Relaxed crystal structures

Mn3InGaAs4 (Cmmm), relaxed in r2SCAN+rVV10:
{"group": "Cmmm", "cell": {"a": 5.427, "b": 9.666, "c": 12.706}, "sites": [["Mn", "4k", 0, 0, 0.3698], ["Mn", "8m", 0.25, 0.25, 0.3373], ["In", "4l", 0, 0.5, 0.1434], ["Ga", "4i", 0, 0.2599, 0], ["As", "4j", 0, 0.1897, 0.5], ["As", "4l", 0, 0.5, 0.3593], ["As", "8n", 0, 0.1388, 0.1943]]}

Mn3InGaAs4 (P3m1), relaxed in r2SCAN+rVV10:
{"group": "P3m1", "cell": {"a": 4.054, "c": 13.833}, "sites": [["Mn", "1a", 0, 0, 0], ["As", "1b", "1/3", "2/3", 0.1157], ["Ga", "1c", "2/3", "1/3", 0.1903], ["As", "1c", "2/3", "1/3", 0.3667], ["Mn", "1b", "1/3", "2/3", 0.4242], ["Mn", "1c", "2/3", "1/3", 0.5497], ["As", "1b", "1/3", "2/3", 0.6079], ["In", "1b", "1/3", "2/3", 0.7961], ["As", "1c", "2/3", "1/3", 0.8922]]}

Mn3InGaAs4 (R3m), relaxed in r2SCAN+rVV10:
{"group": "R3m", "cell": {"a": 3.826, "c": 42.387}, "sites": [["As", "3a", 0, 0, 0.3333], ["Mn", "3a", 0, 0, 0.0345], ["As", "3a", 0, 0, 0.7365], ["Mn", "3a", 0, 0, 0.1018], ["As", "3a", 0, 0, 0.4673], ["Mn", "3a", 0, 0, 0.1689], ["As", "3a", 0, 0, 0.8741], ["Ga", "3a", 0, 0, 0.5677], ["In", "3a", 0, 0, 0.6302]]}

Mn3InGaAs4 (P3m1), relaxed in r2SCAN+rVV10:
{"group": "P3m1", "cell": {"a": 3.813, "c": 111.564}, "sites": [["Mn", "1a", 0, 0, 0], ["Mn", "1a", 0, 0, 0.025], ["Mn", "1a", 0, 0, 0.0499], ["Mn", "1a", 0, 0, 0.075], ["Mn", "1a", 0, 0, 0.1001], ["Mn", "1a", 0, 0, 0.1252], ["Mn", "1a", 0, 0, 0.1502], ["Mn", "1a", 0, 0, 0.1753], ["Mn", "1a", 0, 0, 0.2003], ["Mn", "1a", 0, 0, 0.2254], ["Mn", "1a", 0, 0, 0.2504], ["Mn", "1a", 0, 0, 0.2755], ["Mn", "1a", 0, 0, 0.3006], ["Mn", "1a", 0, 0, 0.3256], ["Mn", "1a", 0, 0, 0.3507], ["Mn", "1a", 0, 0, 0.3757], ["Mn", "1a", 0, 0, 0.4008], ["Mn", "1a", 0, 0, 0.4258], ["Mn", "1a", 0, 0, 0.4509], ["Mn", "1a", 0, 0, 0.476], ["Mn", "1a", 0, 0, 0.501], ["Mn", "1a", 0, 0, 0.5261], ["Mn", "1a", 0, 0, 0.5513], ["Mn", "1a", 0, 0, 0.5771], ["As", "1b", "1/3", "2/3", 0.0121], ["As", "1c", "2/3", "1/3", 0.0374], ["As", "1b", "1/3", "2/3", 0.0625], ["As", "1c", "2/3", "1/3", 0.0876], ["As", "1b", "1/3", "2/3", 0.1127], ["As", "1c", "2/3", "1/3", 0.1377], ["As", "1b", "1/3", "2/3", 0.1628], ["As", "1c", "2/3", "1/3", 0.1878], ["As", "1b", "1/3", "2/3", 0.2129], ["As", "1c", "2/3", "1/3", 0.2379], ["As", "1b", "1/3", "2/3", 0.263], ["As", "1c", "2/3", "1/3", 0.288], ["As", "1b", "1/3", "2/3", 0.3131], ["As", "1c", "2/3", "1/3", 0.3381], ["As", "1b", "1/3", "2/3", 0.3632], ["As", "1c", "2/3", "1/3", 0.3882], ["As", "1b", "1/3", "2/3", 0.4133], ["As", "1c", "2/3", "1/3", 0.4384], ["As", "1b", "1/3", "2/3", 0.4634], ["As", "1c", "2/3", "1/3", 0.4885], ["As", "1b", "1/3", "2/3", 0.5136], ["As", "1c", "2/3", "1/3", 0.5387], ["As", "1b", "1/3", "2/3", 0.5637], ["As", "1c", "2/3", "1/3", 0.5875], ["Ga", "1c", "2/3", "1/3", 0.6092], ["As", "1b", "1/3", "2/3", 0.6173], ["Ga", "1b", "1/3", "2/3", 0.6391], ["As", "1a", 0, 0, 0.6471], ["Ga", "1a", 0, 0, 0.6689], ["As", "1c", "2/3", "1/3", 0.677], ["Ga", "1c", "2/3", "1/3", 0.6987], ["As", "1b", "1/3", "2/3", 0.7068], ["Ga", "1b", "1/3", "2/3", 0.7286], ["As", "1a", 0, 0, 0.7367], ["Ga", "1a", 0, 0, 0.7584], ["As", "1c", "2/3", "1/3", 0.7665], ["Ga", "1c", "2/3", "1/3", 0.7883], ["As", "1b", "1/3", "2/3", 0.7963], ["Ga", "1b", "1/3", "2/3", 0.8181], ["As", "1a", 0, 0, 0.8263], ["In", "1a", 0, 0, 0.8499], ["In", "1c", "2/3", "1/3", 0.868], ["In", "1b", "1/3", "2/3", 0.8871], ["In", "1a", 0, 0, 0.9062], ["In", "1c", "2/3", "1/3", 0.9255], ["In", "1b", "1/3", "2/3", 0.9447], ["In", "1a", 0, 0, 0.9643], ["In", "1c", "2/3", "1/3", 0.9834]]}

Mn3InGaAs4 (P-42m), relaxed in r2SCAN+rVV10:
{"group": "P-42m", "cell": {"a": 5.875, "c": 5.968}, "sites": [["Ga", "1a", 0, 0, 0], ["In", "1d", 0.5, 0.5, 0], ["Mn", "2f", 0.5, 0, 0.5], ["Mn", "1c", 0, 0, 0.5], ["As", "4n", 0.2403, 0.2403, 0.2524]]}

Mn3InGaAs4 (Pm), relaxed in r2SCAN+rVV10:
{"group": "Pm", "cell": {"a": 5.722, "b": 3.821, "c": 64.165, "beta": 88.75}, "sites": [["Mn", "1a", 0, 0, 0], ["Mn", "1a", 0.5076, 0, -0.0056], ["Mn", "1b", -0.0181, 0.5, 0.0433], ["Mn", "1b", 0.4781, 0.5, 0.0452], ["Mn", "1a", -0.0317, 0, 0.0945], ["Mn", "1a", 0.4691, 0, 0.0941], ["Mn", "1b", -0.0437, 0.5, 0.1439], ["Mn", "1b", 0.4566, 0.5, 0.144], ["Mn", "1a", -0.0558, 0, 0.1937], ["Mn", "1a", 0.4441, 0, 0.1937], ["Mn", "1b", -0.0679, 0.5, 0.2435], ["Mn", "1b", 0.4322, 0.5, 0.2435], ["Mn", "1a", -0.0799, 0, 0.2932], ["Mn", "1a", 0.4201, 0, 0.2932], ["Mn", "1b", -0.0924, 0.5, 0.343], ["Mn", "1b", 0.4076, 0.5, 0.343], ["Mn", "1a", -0.1038, 0, 0.3928], ["Mn", "1a", 0.3962, 0, 0.3928], ["Mn", "1b", -0.1149, 0.5, 0.4428], ["Mn", "1b", 0.3854, 0.5, 0.4423], ["Mn", "1a", -0.1295, 0, 0.4917], ["Mn", "1a", 0.3711, 0, 0.4928], ["Mn", "1b", -0.1289, 0.5, 0.5449], ["Mn", "1b", 0.3684, 0.5, 0.5391], ["As", "1b", 0.2588, 0.5, 0.0106], ["As", "1a", 0.2199, 0, 0.0608], ["As", "1b", 0.2158, 0.5, 0.1105], ["As", "1a", 0.2023, 0, 0.1602], ["As", "1b", 0.1902, 0.5, 0.21], ["As", "1a", 0.1782, 0, 0.2597], ["As", "1b", 0.1661, 0.5, 0.3095], ["As", "1a", 0.1534, 0, 0.3593], ["As", "1b", 0.1415, 0.5, 0.4091], ["As", "1a", 0.1327, 0, 0.4589], ["As", "1b", 0.1071, 0.5, 0.508], ["As", "1a", 0.1399, 0, 0.5563], ["As", "1b", 0.7926, 0.5, 0.9787], ["As", "1a", 0.7234, 0, 0.0299], ["As", "1b", 0.7265, 0.5, 0.0779], ["As", "1a", 0.7097, 0, 0.1277], ["As", "1b", 0.6983, 0.5, 0.1775], ["As", "1a", 0.6863, 0, 0.2272], ["As", "1b", 0.6741, 0.5, 0.277], ["As", "1a", 0.6618, 0, 0.3268], ["As", "1b", 0.6499, 0.5, 0.3765], ["As", "1a", 0.6404, 0, 0.4263], ["As", "1b", 0.6224, 0.5, 0.4761], ["As", "1a", 0.6276, 0, 0.5263], ["As", "1b", 0.6627, 0.5, 0.5815], ["Ga", "1a", 0.4044, 0, 0.5858], ["Ga", "1b", -0.1131, 0.5, 0.614], ["As", "1a", 0.1433, 0, 0.616], ["As", "1b", 0.638, 0.5, 0.6458], ["Ga", "1a", 0.3808, 0, 0.6469], ["Ga", "1b", -0.1276, 0.5, 0.6772], ["As", "1a", 0.1289, 0, 0.6779], ["As", "1b", 0.6222, 0.5, 0.7087], ["Ga", "1a", 0.3654, 0, 0.7089], ["Ga", "1b", -0.142, 0.5, 0.74], ["As", "1a", 0.114, 0, 0.74], ["As", "1b", 0.6065, 0.5, 0.7714], ["Ga", "1a", 0.3521, 0, 0.7709], ["Ga", "1b", -0.1608, 0.5, 0.8027], ["As", "1a", 0.0974, 0, 0.8017], ["In", "1a", 0.2911, 0, 0.8388], ["In", "1b", 0.6892, 0.5, 0.8422], ["In", "1a", -0.0941, 0, 0.8728], ["In", "1b", 0.3438, 0.5, 0.8789], ["In", "1a", 0.591, 0, 0.9099], ["In", "1b", 0.0282, 0.5, 0.9178], ["In", "1a", 0.1078, 0, 0.9564], ["In", "1b", 0.5123, 0.5, 0.9456]]}

Mn3InGaAs4 (Pm), relaxed in r2SCAN+rVV10:
{"group": "Pm", "cell": {"a": 5.698, "b": 3.81, "c": 64.852, "beta": 88.65}, "sites": [["Mn", "1a", 0, 0, -0.002], ["Mn", "1a", 0.5049, 0, -0.004], ["Mn", "1b", -0.0115, 0.5, 0.0453], ["Mn", "1b", 0.4864, 0.5, 0.0455], ["Mn", "1a", -0.026, 0, 0.0948], ["Mn", "1a", 0.4743, 0, 0.0948], ["Mn", "1b", -0.039, 0.5, 0.1442], ["Mn", "1b", 0.461, 0.5, 0.1442], ["Mn", "1a", -0.0525, 0, 0.1936], ["Mn", "1a", 0.4475, 0, 0.1936], ["Mn", "1b", -0.0655, 0.5, 0.243], ["Mn", "1b", 0.4344, 0.5, 0.243], ["Mn", "1a", -0.0787, 0, 0.2923], ["Mn", "1a", 0.4213, 0, 0.2923], ["Mn", "1b", -0.0923, 0.5, 0.3416], ["Mn", "1b", 0.4077, 0.5, 0.3417], ["Mn", "1a", -0.1047, 0, 0.391], ["Mn", "1a", 0.3954, 0, 0.3911], ["Mn", "1b", -0.117, 0.5, 0.4406], ["Mn", "1b", 0.3833, 0.5, 0.4402], ["Mn", "1a", -0.1326, 0, 0.4891], ["Mn", "1a", 0.3678, 0, 0.4902], ["Mn", "1b", -0.1334, 0.5, 0.5418], ["Mn", "1b", 0.3641, 0.5, 0.5362], ["As", "1b", 0.2515, 0.5, 0.0118], ["As", "1a", 0.2323, 0, 0.0616], ["As", "1b", 0.2202, 0.5, 0.111], ["As", "1a", 0.2068, 0, 0.1604], ["As", "1b", 0.1931, 0.5, 0.2098], ["As", "1a", 0.1801, 0, 0.2591], ["As", "1b", 0.1669, 0.5, 0.3085], ["As", "1a", 0.1531, 0, 0.3578], ["As", "1b", 0.1402, 0.5, 0.4072], ["As", "1a", 0.1302, 0, 0.4566], ["As", "1b", 0.104, 0.5, 0.5053], ["As", "1a", 0.1343, 0, 0.5532], ["As", "1b", 0.7736, 0.5, 0.9798], ["As", "1a", 0.7391, 0, 0.03], ["As", "1b", 0.7284, 0.5, 0.0787], ["As", "1a", 0.7153, 0, 0.1281], ["As", "1b", 0.7018, 0.5, 0.1774], ["As", "1a", 0.6888, 0, 0.2268], ["As", "1b", 0.6758, 0.5, 0.2762], ["As", "1a", 0.6622, 0, 0.3255], ["As", "1b", 0.6495, 0.5, 0.3748], ["As", "1a", 0.6387, 0, 0.4242], ["As", "1b", 0.6195, 0.5, 0.4736], ["As", "1a", 0.6239, 0, 0.5234], ["As", "1b", 0.6589, 0.5, 0.578], ["Ga", "1a", 0.3992, 0, 0.5824], ["Ga", "1b", -0.1189, 0.5, 0.6103], ["As", "1a", 0.1386, 0, 0.6124], ["As", "1b", 0.6329, 0.5, 0.6418], ["Ga", "1a", 0.3746, 0, 0.643], ["Ga", "1b", -0.1342, 0.5, 0.673], ["As", "1a", 0.1233, 0, 0.6737], ["As", "1b", 0.6162, 0.5, 0.7042], ["Ga", "1a", 0.3582, 0, 0.7046], ["Ga", "1b", -0.1496, 0.5, 0.7352], ["As", "1a", 0.1077, 0, 0.7355], ["As", "1b", 0.5998, 0.5, 0.7662], ["Ga", "1a", 0.3443, 0, 0.7662], ["Ga", "1b", -0.1668, 0.5, 0.7972], ["As", "1a", 0.0927, 0, 0.797], ["In", "1a", 0.2374, 0, 0.8356], ["In", "1b", 0.637, 0.5, 0.8352], ["In", "1a", 0.6012, 0, 0.8766], ["In", "1b", 1.0172, 0.5, 0.8655], ["In", "1a", 0.9067, 0, 0.9184], ["In", "1b", 0.2876, 0.5, 0.9026], ["In", "1a", 0.1912, 0, 0.9582], ["In", "1b", 0.5745, 0.5, 0.9412]]}

Mn3InGaAs4 (P21/m), relaxed in r2SCAN+rVV10:
{"group": "P2_1/m", "cell": {"a": 5.578, "b": 3.777, "c": 33.15, "beta": 91.36}, "sites": [["Mn", "2e", 0.0063, 0.25, 0.0485], ["Mn", "2e", 0.0284, 0.25, 0.2411], ["Mn", "2e", 0.479, 0.25, 0.8546], ["Mn", "2e", 0.5064, 0.25, 0.049], ["Mn", "2e", 0.5304, 0.25, 0.2457], ["Mn", "2e", 0.9793, 0.25, 0.8534], ["In", "2e", 0.2824, 0.25, 0.5012], ["In", "2e", 0.9307, 0.25, 0.4324], ["Ga", "2e", 0.5359, 0.25, 0.3828], ["Ga", "2e", 0.9857, 0.25, 0.671], ["As", "2e", 0.227, 0.25, 0.7885], ["As", "2e", 0.2496, 0.25, 0.9835], ["As", "2e", 0.2798, 0.25, 0.1778], ["As", "2e", 0.7206, 0.25, 0.7284], ["As", "2e", 0.7461, 0.25, 0.3154], ["As", "2e", 0.7401, 0.25, 0.919], ["As", "2e", 0.7678, 0.25, 0.1139], ["As", "2e", 0.7523, 0.25, 0.6078]]}
